Relaxed structures from a DFT study of a regular O atom near the interface of amorphous Al2O3 on amorphous In3GaZn2O8

They can include metastable forms and reference structures, such as a clean host or a free molecule. Learned potentials proposed many of the starting structures, and made any amorphous part.

A reaction's end (Al52Ga10HIn30O158Zn20, charge +1), relaxed in r2SCAN:
271
Lattice="11 0 0 0 11 0 0 0 26.1985" pbc="T T T"
O 0.314 10.049 0.224
O 7.614 9.554 0.295
In 8.218 3.53 0.37
O 5.52 7.191 0.562
In 2.545 3.72 0.7
Zn 3.601 0.315 0.78
Zn 7.471 0.4 1.134
O 5.963 3.212 1.142
O 9.263 5.108 1.067
Ga 5.724 5.293 1.069
In 3.46 7.462 1.139
In 9.447 9.05 1.1
O 1.318 7.724 1.157
O 3.845 5.23 1.429
In 0.108 6.002 1.438
O 9.05 2.12 1.673
Zn 10.962 2.348 1.657
O 3.273 9.666 1.769
O 3.286 2.011 1.927
Zn 1.335 9.737 1.978
O 0.988 3.901 2.281
O 5.967 0.137 2.415
O 9.464 7.446 2.417
O 0.842 0.757 2.605
O 8.863 10.514 2.567
Zn 8.459 5.697 2.743
In 5.345 2.099 2.786
O 6.527 5.674 2.752
O 3.94 7.25 3.192
Zn 4.139 5.175 3.44
Ga 2.337 1.521 3.49
Zn 8.862 2.715 3.525
Ga 10.307 0.04 3.6
O 0.585 6.473 3.618
O 0.235 9.399 3.646
In 4.265 9.43 3.614
O 7.168 1.973 3.972
O 9.437 4.477 4.03
Ga 10.206 7.691 4.138
O 4.732 3.511 4.186
O 6.143 8.92 4.236
In 7.24 10.7 4.204
O 3.58 0.367 4.279
In 0.648 4.395 4.331
Zn 2.316 7.092 4.328
O 10.039 1.516 4.609
In 6.423 6.887 4.604
O 2.66 5.256 4.828
O 1.779 2.554 4.909
O 8.549 7.126 5.021
O 2.936 8.7 5.244
Zn 1.172 9.466 5.404
O 8.892 10.176 5.542
In 6.306 2.896 5.638
O 6.858 5.004 5.695
O 10.855 8.068 5.914
O 6.357 0.489 6.022
Zn 4.319 0.505 6.067
In 8.968 4.972 6.089
In 3.124 3.897 6.241
O 0.123 4.836 6.316
O 5.136 6.912 6.28
In 9.158 1.06 6.491
Zn 1.184 1.577 6.551
O 4.513 2.382 6.62
O 8.122 2.958 6.769
In 8.9 8.406 6.862
O 1.165 10.647 6.879
Zn 0.395 6.551 7.102
In 3.887 8.248 7.152
Zn 5.865 5.478 7.339
O 10.614 2.015 7.516
O 4.3 10.293 7.621
O 9.371 6.412 7.672
O 2.125 2.823 7.767
O 1.79 7.75 7.893
O 7.174 8.726 7.98
In 6.438 10.749 8.03
O 4.168 4.713 8.09
Ga 0.936 9.462 8.241
O 8.372 0.543 8.398
In 4.006 2.533 8.718
O 10.178 9.135 8.797
O 5.955 1.705 8.932
In 7.784 2.772 8.874
O 6.829 4.822 8.932
In 0.376 3.018 9.123
Zn 8.642 5.592 9.274
O 4.385 8.017 9.255
O 9.443 3.847 9.741
Zn 2.275 7.497 9.845
In 6.571 8.145 9.916
O 1.818 9.64 9.861
In 3.959 10.1 9.881
O 3.263 1.066 10.009
In 4.811 5.208 10.066
In 9.265 0.074 10.202
O 6.088 10.19 10.198
O 10.86 1.334 10.391
O 1.816 3.747 10.421
O 8.504 7.192 10.428
Ga 10.156 8.044 10.355
O 0.525 6.896 10.644
Zn 1.503 0.433 10.676
O 4.626 3.25 10.73
Zn 5.957 1.642 10.936
O 7.957 1.675 10.898
O 3.2 6.309 11.079
O 6.021 6.481 11.174
O 9.854 9.508 11.532
Ga 2.994 2.76 11.578
In 9.236 2.955 11.89
In 1.418 5.312 11.883
O 3.744 9.527 12.009
Zn 7.875 6.386 12.168
O 2.107 1.297 12.328
In 4.497 7.47 12.313
O 10.825 4.027 12.494
O 5.309 1.224 12.691
O 7.985 4.543 12.674
O 6.259 8.567 12.691
Zn 5.529 10.341 12.778
O 2.898 4.087 12.86
O 10.018 1.394 13.307
Ga 9.929 8.956 13.311
O 8.713 7.554 13.524
Ga 0.839 1.442 13.608
In 2.463 9.47 13.64
O 0.63 8.374 13.74
O 3.398 7.538 14.013
O 0.93 5.656 14.081
Ga 5.893 2.026 14.21
Al 10.97 4.22 14.224
O 5.662 3.877 14.264
Al 7.478 4.198 14.32
Zn 3.829 4.47 14.39
O 7.702 2.408 14.484
In 7.151 8.536 14.585
O 1.311 10.943 14.57
O 6.35 10.476 14.674
O 0.947 2.865 14.759
O 9.397 9.916 14.829
Al 0.761 7.104 14.975
In 9.159 1.076 15.223
O 9.504 4.446 15.222
O 7.292 5.676 15.4
O 3.085 9.405 15.723
O 5.25 1.582 15.943
O 4.048 5.786 15.902
O 10.219 7.266 15.886
Al 3.645 7.654 15.851
O 5.628 7.695 15.943
Al 8.971 6 16.011
Al 6.148 0.077 16.294
O 3.016 3.544 16.282
O 1.931 6.923 16.254
Al 9.767 8.97 16.325
Al 1.829 10.535 16.255
Al 5.759 5.872 16.406
Al 1.246 2.643 16.522
O 8.083 8.452 16.637
O 10.41 2.052 16.714
Al 2.379 5.214 16.687
O 7.834 0.395 16.799
O 2.094 1.147 16.866
O 0.294 9.738 16.93
Al 4.543 2.889 16.953
O 0.663 4.34 17.028
O 5.725 4.207 17.243
Al 9.784 3.635 17.288
O 5.5 9.873 17.408
Al 6.527 8.299 17.487
O 8.899 5.226 17.613
O 8.044 2.925 17.764
O 3.868 7.77 17.878
O 6.605 6.436 17.988
Al 7.267 4.483 18.105
O 2.588 10.278 18.232
Al 7.917 1.278 18.322
Al 4.08 9.428 18.341
O 2.547 5.319 18.446
O 4.196 2.072 18.457
Al 2.544 1.155 18.697
Al 0.827 9.647 18.663
O 1.428 2.591 18.771
Al 2.691 6.984 18.933
Al 1.09 4.39 19.049
O 10.205 3.531 19.132
O 6.463 0.694 19.174
O 1.321 8.037 19.177
O 6.802 8.601 19.251
O 10.128 9.126 19.25
O 9.309 0.926 19.36
O 0.77 0.233 19.545
Al 10.87 1.887 19.496
O 0.058 5.795 19.464
Al 7.201 6.887 19.685
O 7.502 4.737 19.873
Al 9.44 5.067 19.896
Al 10.644 7.481 19.901
Al 5.047 1.625 19.968
O 8.906 6.837 20.023
O 4.516 9.419 20.148
Al 9.455 10.39 20.246
Al 6.361 10.079 20.268
O 3.325 0.944 20.404
O 3.412 6.801 20.542
O 1.832 4.3 20.892
O 5.924 6.429 20.881
O 5.811 2.946 21.015
O 7.945 10.257 21.063
O 0.408 1.929 21.255
Al 6.262 4.695 21.265
Al 4.796 7.825 21.266
Al 0.931 0.218 21.43
O 5.545 0.448 21.386
Al 3.779 10.559 21.473
O 9.809 4.664 21.602
Al 2.847 5.536 21.627
O 0.091 7.494 21.624
O 2.077 9.862 21.566
O 10.394 10.426 21.717
O 6.129 8.83 21.989
Al 1.327 3.11 22.096
Al 6.459 1.752 22.313
Al 1.651 8.186 22.391
O 4.22 4.732 22.454
Al 0.034 5.803 22.503
O 3.595 8.223 22.599
O 8.123 2.337 22.694
Al 7.53 9.615 22.65
O 7.173 4.905 22.844
O 1.799 6.335 22.792
O 2.706 2.377 23.021
Al 8.828 4.119 22.982
O 0.583 4.062 23.341
O 3.965 10.891 23.303
O 0.958 0.412 23.438
H 4.557 5.825 23.418
Al 10.441 10.049 23.421
O 8.959 8.95 23.462
O 7.018 0.128 23.569
Al 4.057 3.36 23.57
O 5.535 2.402 23.708
O 9.718 5.925 23.73
Al 2.603 0.806 23.893
O 0.713 8.822 23.871
O 5.018 6.474 24.049
Al 8.459 1.473 24.249
Al 4.12 8.035 24.239
Al 6.653 5.811 24.284
Al 9.225 7.44 24.403
Al 5.406 10.846 24.379
O 9.786 0.339 24.579
O 9.313 3.39 24.613
O 5.397 9.128 24.831
O 7.521 7.222 24.865
Al 0.053 3.826 24.989
O 3.969 3.409 25.339
Al 0.477 0.598 25.386
O 2.799 8.058 25.359
O 2.289 0.578 25.57
Al 5.613 2.513 25.639
O 6.604 4.708 25.622
Al 0.99 8.404 25.631
O 7.408 1.79 25.656
O 5.067 0.79 25.808
O 10.251 7.733 25.794
O 0.402 2.312 25.903
Al 6.554 8.318 25.917
O 1.009 4.935 25.983

A reaction's end (Al52Ga10HIn30O158Zn20, charge +1), relaxed in r2SCAN:
271
Lattice="11 0 0 0 11 0 0 0 26.1985" pbc="T T T"
O 0.342 10.063 0.195
In 8.29 3.544 0.322
O 7.604 9.54 0.267
O 5.576 7.18 0.682
Zn 3.638 0.318 0.757
In 2.436 3.706 0.809
Zn 7.503 0.409 1.132
O 5.879 3.205 1.11
O 9.221 5.152 1.076
Ga 5.744 5.273 1.087
In 3.468 7.459 1.114
In 9.438 9.063 1.084
O 1.311 7.742 1.172
O 3.829 5.201 1.38
In 0.058 6.055 1.431
O 9.001 2.117 1.662
Zn 10.922 2.244 1.686
O 3.274 9.68 1.746
O 3.244 2.016 1.913
Zn 1.324 9.755 1.973
O 0.905 3.834 2.318
O 5.958 0.146 2.359
O 9.437 7.46 2.416
O 0.819 0.708 2.649
O 8.859 10.518 2.551
In 5.317 2.095 2.767
O 6.504 5.612 2.794
Zn 8.436 5.703 2.768
O 3.912 7.23 3.17
Zn 4.142 5.183 3.43
Ga 2.311 1.5 3.495
Zn 8.837 2.725 3.512
O 0.557 6.45 3.608
O 0.226 9.365 3.646
In 4.245 9.415 3.592
Ga 10.247 10.975 3.705
O 7.14 1.975 3.948
O 9.407 4.481 4.043
Ga 10.196 7.685 4.132
O 3.61 0.379 4.245
O 4.711 3.509 4.169
O 6.128 8.922 4.212
In 7.213 10.706 4.166
In 0.62 4.375 4.344
Zn 2.292 7.077 4.308
O 10.032 1.551 4.586
In 6.415 6.893 4.608
O 2.641 5.244 4.809
O 1.78 2.541 4.915
O 8.536 7.142 5.019
O 2.929 8.691 5.216
Zn 1.17 9.447 5.398
O 8.955 10.209 5.438
In 6.298 2.914 5.614
O 6.848 5.014 5.696
O 10.849 8.057 5.911
Zn 4.333 0.509 6.044
O 6.38 0.479 6.002
In 8.956 4.974 6.1
In 3.124 3.891 6.225
O 0.112 4.831 6.323
O 5.115 6.909 6.264
In 9.148 1.088 6.466
Zn 1.186 1.568 6.554
O 4.521 2.381 6.607
O 8.108 2.968 6.756
In 8.912 8.415 6.849
O 1.164 10.64 6.86
Zn 0.392 6.545 7.109
In 3.88 8.257 7.134
Zn 5.851 5.484 7.336
O 10.611 2.019 7.503
O 4.299 10.299 7.592
O 9.368 6.417 7.667
O 2.128 2.819 7.754
O 1.792 7.754 7.873
O 7.177 8.73 7.936
In 6.434 10.753 8.015
O 4.163 4.712 8.081
Ga 0.939 9.465 8.232
O 8.375 0.533 8.36
In 4.005 2.537 8.71
O 10.178 9.14 8.774
O 5.955 1.706 8.918
In 7.777 2.776 8.862
O 6.827 4.827 8.92
In 0.381 3.023 9.113
O 4.388 8.027 9.231
Zn 8.643 5.591 9.271
O 9.443 3.845 9.713
Zn 2.281 7.505 9.827
O 1.823 9.64 9.848
In 6.574 8.145 9.884
In 3.967 10.099 9.874
O 3.272 1.059 9.99
In 4.814 5.205 10.062
In 9.274 0.074 10.168
O 6.098 10.186 10.164
Ga 10.158 8.048 10.337
O 10.871 1.33 10.362
O 1.841 3.751 10.392
O 8.503 7.203 10.404
O 0.526 6.895 10.604
Zn 1.514 0.438 10.664
O 4.633 3.247 10.721
Zn 5.961 1.637 10.926
O 7.962 1.667 10.864
O 3.207 6.322 11.061
O 6.02 6.497 11.151
O 9.863 9.515 11.506
Ga 3.001 2.772 11.576
In 9.227 2.951 11.868
In 1.428 5.32 11.851
O 3.746 9.539 12.002
Zn 7.872 6.396 12.148
O 2.111 1.308 12.314
In 4.501 7.483 12.303
O 10.845 4.008 12.426
O 7.96 4.539 12.602
O 5.316 1.233 12.683
O 6.258 8.576 12.678
O 2.91 4.105 12.848
Zn 5.527 10.349 12.799
O 10.016 1.394 13.28
Ga 9.929 8.97 13.29
O 8.714 7.568 13.491
Ga 0.835 1.45 13.588
In 2.464 9.481 13.637
O 0.633 8.39 13.721
O 0.909 5.675 14.019
O 3.402 7.544 14.004
Ga 5.898 2.059 14.194
O 5.685 3.905 14.243
Al 10.957 4.234 14.153
Al 7.529 4.223 14.285
O 7.71 2.42 14.45
Zn 3.853 4.502 14.369
In 7.147 8.521 14.576
O 1.319 10.965 14.565
O 0.932 2.889 14.725
O 6.358 10.469 14.666
O 9.408 9.928 14.81
Al 0.758 7.106 14.944
O 9.45 4.497 15.05
In 9.148 1.08 15.201
O 7.285 5.716 15.354
O 3.07 9.407 15.716
Al 3.644 7.657 15.847
O 5.252 1.589 15.92
O 4.052 5.788 15.899
O 10.215 7.268 15.856
O 5.623 7.705 15.936
Al 8.976 5.987 15.955
O 1.925 6.906 16.224
Al 6.149 0.081 16.281
O 3.01 3.543 16.272
Al 9.769 8.973 16.303
Al 1.823 10.546 16.257
Al 5.771 5.879 16.387
Al 1.228 2.656 16.48
O 8.084 8.477 16.619
O 10.391 2.071 16.683
Al 2.381 5.21 16.685
O 7.833 0.408 16.786
O 2.062 1.163 16.874
Al 4.546 2.893 16.939
O 0.285 9.748 16.928
O 0.65 4.327 17.037
O 5.737 4.207 17.22
Al 9.778 3.599 17.374
O 5.498 9.876 17.396
O 8.893 5.188 17.541
Al 6.538 8.306 17.48
O 8.039 2.909 17.815
O 3.856 7.781 17.857
O 6.619 6.442 17.965
Al 7.266 4.482 18.107
O 2.588 10.288 18.223
Al 7.923 1.253 18.331
Al 4.083 9.434 18.337
O 4.21 2.064 18.442
O 2.546 5.324 18.444
Al 2.549 1.166 18.699
Al 0.822 9.65 18.662
O 1.429 2.592 18.821
Al 2.689 6.994 18.919
Al 1.096 4.392 19.064
O 1.31 8.032 19.147
O 6.473 0.652 19.169
O 10.195 3.517 19.177
O 6.829 8.6 19.24
O 10.134 9.121 19.266
O 9.321 0.913 19.37
Al 10.882 1.877 19.541
O 0.038 5.782 19.451
O 0.776 0.223 19.571
Al 7.211 6.87 19.678
Al 5.073 1.6 19.95
O 7.486 4.772 19.87
Al 9.431 5.065 19.948
Al 10.656 7.471 19.903
O 8.916 6.838 20.043
O 4.531 9.415 20.141
Al 6.378 10.056 20.272
Al 9.469 10.381 20.263
O 3.35 0.936 20.396
O 3.397 6.849 20.528
O 1.815 4.334 20.904
O 5.922 6.462 20.856
O 5.885 2.894 20.973
O 7.959 10.253 21.083
O 0.421 1.916 21.29
Al 6.145 4.709 21.281
Al 4.802 7.826 21.274
O 5.565 0.427 21.389
Al 0.946 0.201 21.455
Al 3.8 10.55 21.471
O 9.831 4.649 21.633
Al 2.903 5.553 21.601
O 0.145 7.464 21.621
O 2.098 9.851 21.571
O 10.408 10.41 21.739
O 6.137 8.828 21.995
Al 1.343 3.119 22.093
O 4.351 4.655 22.131
Al 6.489 1.74 22.282
Al 1.699 8.168 22.397
Al 0.086 5.786 22.519
O 3.625 8.22 22.618
O 8.142 2.315 22.704
Al 7.537 9.594 22.659
O 7.154 4.904 22.83
O 1.861 6.312 22.806
O 2.756 2.399 22.994
Al 8.802 4.131 22.986
Al 4.144 3.41 23.335
O 3.983 10.904 23.292
O 0.639 4.058 23.363
Al 10.441 9.998 23.431
O 0.998 0.418 23.451
O 8.956 8.914 23.477
O 7.023 0.106 23.594
O 5.57 2.459 23.682
O 9.772 5.915 23.748
Al 2.643 0.834 23.884
O 0.731 8.806 23.869
Al 8.454 1.405 24.223
Al 6.527 5.784 24.259
O 4.901 6.329 24.262
Al 4.126 7.877 24.251
Al 9.201 7.396 24.421
Al 5.394 10.8 24.389
O 9.805 0.316 24.564
O 9.335 3.411 24.604
O 7.499 7.152 24.868
O 5.356 9.092 24.865
Al 0.064 3.833 24.988
O 3.937 3.761 25.138
H 4.121 4.73 25.178
Al 0.504 0.611 25.354
O 2.789 8.04 25.368
O 2.319 0.678 25.57
O 7.448 1.786 25.644
Al 5.749 2.571 25.573
O 6.594 4.603 25.581
Al 0.998 8.404 25.631
O 5.03 0.899 25.721
O 10.247 7.731 25.803
O 0.381 2.316 25.926
Al 6.545 8.272 25.913
O 0.992 4.934 26.025

A reaction's end (Al52Ga10HIn30O158Zn20, charge +1), relaxed in HSE06:
271
Lattice="11 0 0 0 11 0 0 0 26.1985" pbc="T T T"
O 0.315 10.048 0.22
O 7.557 9.483 0.274
In 8.243 3.514 0.414
O 5.492 7.155 0.512
In 2.565 3.737 0.699
Zn 3.592 0.33 0.778
Zn 6.983 0.251 0.851
O 9.229 5.166 1.022
O 5.992 3.2 1.143
Ga 5.731 5.287 1.063
In 3.447 7.456 1.117
O 1.308 7.697 1.123
In 9.403 9.085 1.104
O 3.862 5.219 1.423
In 0.095 5.993 1.425
Zn 0.046 2.38 1.637
O 9.171 2.233 1.714
O 3.27 9.657 1.752
O 3.294 2.017 1.927
Zn 1.333 9.715 1.968
O 1.032 3.954 2.275
O 5.868 0.132 2.432
O 9.478 7.471 2.401
O 0.865 0.773 2.593
O 8.86 10.495 2.591
O 6.532 5.701 2.734
Zn 8.472 5.716 2.74
In 5.359 2.12 2.786
O 3.916 7.256 3.155
Zn 4.133 5.175 3.442
Ga 10.323 0.062 3.542
Ga 2.35 1.52 3.497
Zn 8.878 2.694 3.556
O 0.581 6.481 3.603
O 0.253 9.419 3.642
In 4.255 9.429 3.599
O 7.162 1.952 3.962
O 9.443 4.482 4.026
Ga 10.213 7.71 4.12
O 4.75 3.509 4.175
O 6.14 8.926 4.187
In 7.258 10.695 4.178
O 3.539 0.336 4.296
In 0.654 4.417 4.322
Zn 2.317 7.084 4.315
O 10.038 1.471 4.63
In 6.445 6.906 4.601
O 2.67 5.251 4.842
O 1.774 2.567 4.897
O 8.551 7.134 4.997
O 2.938 8.685 5.237
Zn 1.181 9.472 5.406
In 6.31 2.883 5.628
O 8.836 10.168 5.599
O 6.866 4.995 5.679
O 10.845 8.077 5.895
O 6.357 0.487 6.012
Zn 4.336 0.5 6.06
In 8.967 4.962 6.07
In 3.102 3.886 6.253
O 0.116 4.849 6.29
O 5.16 6.927 6.262
In 9.152 1.04 6.508
Zn 1.161 1.585 6.546
O 4.512 2.39 6.609
O 8.107 2.942 6.765
In 8.895 8.398 6.848
O 1.151 10.649 6.884
Zn 0.374 6.562 7.083
In 3.889 8.238 7.13
Zn 5.86 5.465 7.314
O 10.591 2.051 7.497
O 9.347 6.399 7.645
O 4.326 10.268 7.604
O 2.122 2.814 7.776
O 1.786 7.749 7.874
O 7.181 8.729 7.965
In 6.45 10.745 8.018
O 4.164 4.705 8.076
Ga 0.929 9.457 8.236
O 8.367 0.551 8.428
In 4.008 2.513 8.703
O 10.181 9.111 8.785
O 5.959 1.704 8.939
In 7.776 2.774 8.866
O 6.814 4.817 8.922
In 0.351 2.996 9.127
O 4.385 7.996 9.217
Zn 8.627 5.587 9.259
O 9.422 3.835 9.746
Zn 2.238 7.503 9.832
O 1.83 9.624 9.844
In 6.55 8.118 9.857
In 3.968 10.069 9.851
O 3.294 1.025 9.965
In 4.777 5.219 10.039
In 9.25 0.105 10.235
O 6.08 10.144 10.188
O 10.888 1.289 10.344
Ga 10.122 8.057 10.348
O 1.754 3.781 10.417
O 8.48 7.188 10.42
Zn 1.547 0.433 10.658
O 4.573 3.265 10.708
O 0.493 6.917 10.66
Zn 5.932 1.665 10.934
O 7.955 1.7 10.92
O 3.175 6.319 11.057
O 5.982 6.496 11.142
O 9.816 9.514 11.533
Ga 2.944 2.838 11.572
In 9.194 2.996 11.919
In 1.369 5.345 11.878
O 3.722 9.515 12.008
Zn 7.829 6.431 12.177
O 2.101 1.356 12.299
In 4.465 7.465 12.296
O 10.799 4.033 12.507
O 5.341 1.201 12.688
O 7.958 4.58 12.703
O 6.212 8.524 12.745
O 2.874 4.156 12.847
Zn 5.519 10.315 12.757
O 10.029 1.424 13.321
Ga 9.916 8.968 13.316
O 8.687 7.588 13.536
Ga 0.852 1.456 13.601
In 2.463 9.442 13.651
O 0.615 8.39 13.76
O 3.395 7.528 14.014
O 0.886 5.681 14.057
Ga 5.899 1.982 14.22
Al 10.976 4.221 14.233
O 5.626 3.835 14.268
Al 7.408 4.191 14.316
Zn 3.802 4.441 14.404
O 7.7 2.417 14.477
O 1.358 10.958 14.549
In 7.131 8.55 14.602
O 6.354 10.491 14.681
O 0.975 2.877 14.757
O 9.411 9.943 14.832
Al 0.744 7.107 14.982
In 9.163 1.094 15.222
O 9.551 4.433 15.284
O 7.295 5.642 15.42
O 3.075 9.387 15.73
Al 3.636 7.637 15.85
O 4.049 5.781 15.912
O 10.201 7.271 15.89
O 5.26 1.573 15.957
Al 8.976 5.984 16.017
O 5.63 7.682 15.951
O 1.924 6.901 16.246
Al 1.831 10.536 16.246
Al 6.162 0.073 16.308
O 3.032 3.54 16.282
Al 9.761 8.98 16.315
Al 5.755 5.868 16.421
Al 1.254 2.639 16.521
O 8.073 8.48 16.631
O 10.423 2.053 16.7
Al 2.39 5.206 16.702
O 7.843 0.41 16.795
O 2.102 1.144 16.863
O 0.296 9.738 16.92
Al 4.556 2.885 16.957
O 0.689 4.332 17.037
Al 9.8 3.643 17.26
O 5.732 4.204 17.25
O 5.501 9.865 17.408
Al 6.526 8.293 17.486
O 8.914 5.232 17.629
O 8.062 2.93 17.751
O 3.859 7.763 17.875
O 6.616 6.431 17.985
Al 7.284 4.483 18.091
O 2.587 10.28 18.229
Al 7.925 1.288 18.317
Al 4.074 9.421 18.327
O 4.204 2.074 18.46
O 2.552 5.315 18.455
Al 2.557 1.154 18.69
Al 0.828 9.645 18.653
O 1.436 2.58 18.77
Al 2.688 6.98 18.937
Al 1.089 4.383 19.041
O 10.223 3.532 19.117
O 6.469 0.697 19.163
O 1.324 8.04 19.177
O 6.792 8.586 19.247
O 10.132 9.124 19.239
O 9.314 0.93 19.352
O 0.761 0.222 19.545
Al 10.877 1.884 19.485
O 0.067 5.798 19.456
Al 7.205 6.879 19.68
O 7.516 4.728 19.858
Al 9.449 5.069 19.867
Al 10.645 7.481 19.891
Al 5.057 1.618 19.967
O 8.91 6.833 20.007
O 4.51 9.412 20.134
Al 9.463 10.393 20.232
Al 6.357 10.069 20.257
O 3.334 0.936 20.392
O 3.422 6.787 20.537
O 1.826 4.298 20.884
O 5.933 6.41 20.878
O 5.824 2.936 21.022
O 7.947 10.252 21.037
O 0.409 1.921 21.246
Al 6.302 4.676 21.242
Al 4.801 7.814 21.252
Al 0.92 0.21 21.423
O 5.548 0.44 21.371
Al 3.778 10.55 21.453
O 9.81 4.671 21.581
Al 2.84 5.531 21.624
O 0.083 7.498 21.613
O 2.073 9.866 21.568
O 10.384 10.422 21.714
O 6.129 8.83 21.959
Al 1.321 3.109 22.081
Al 6.474 1.731 22.322
Al 1.64 8.188 22.381
O 4.181 4.718 22.482
Al 0.03 5.806 22.478
O 3.59 8.222 22.579
Al 7.525 9.622 22.625
O 8.13 2.345 22.697
O 7.181 4.889 22.83
O 1.787 6.341 22.773
O 2.688 2.368 23.013
Al 8.849 4.139 22.977
O 0.573 4.061 23.321
O 3.96 10.898 23.284
O 0.945 0.402 23.433
H 4.539 5.804 23.408
Al 10.423 10.042 23.417
O 6.998 0.122 23.539
O 8.938 8.946 23.452
Al 4.043 3.335 23.567
O 5.522 2.374 23.706
O 9.716 5.919 23.711
Al 2.587 0.793 23.863
O 0.698 8.818 23.861
O 5.008 6.463 24.022
Al 4.099 8.019 24.219
Al 8.526 1.546 24.26
Al 6.63 5.77 24.265
Al 5.399 10.842 24.337
Al 9.213 7.433 24.387
O 9.788 0.34 24.572
O 9.33 3.373 24.608
O 7.508 7.176 24.83
O 5.379 9.119 24.799
Al 0.076 3.805 24.974
O 3.969 3.366 25.339
O 2.786 8.048 25.342
Al 0.492 0.579 25.373
O 2.316 0.549 25.541
O 7.43 1.804 25.644
Al 5.649 2.558 25.615
O 6.57 4.647 25.591
Al 0.966 8.404 25.622
O 5.165 0.751 25.838
O 10.212 7.776 25.78
O 0.44 2.293 25.868
Al 6.524 8.256 25.854
O 1.009 4.91 25.978
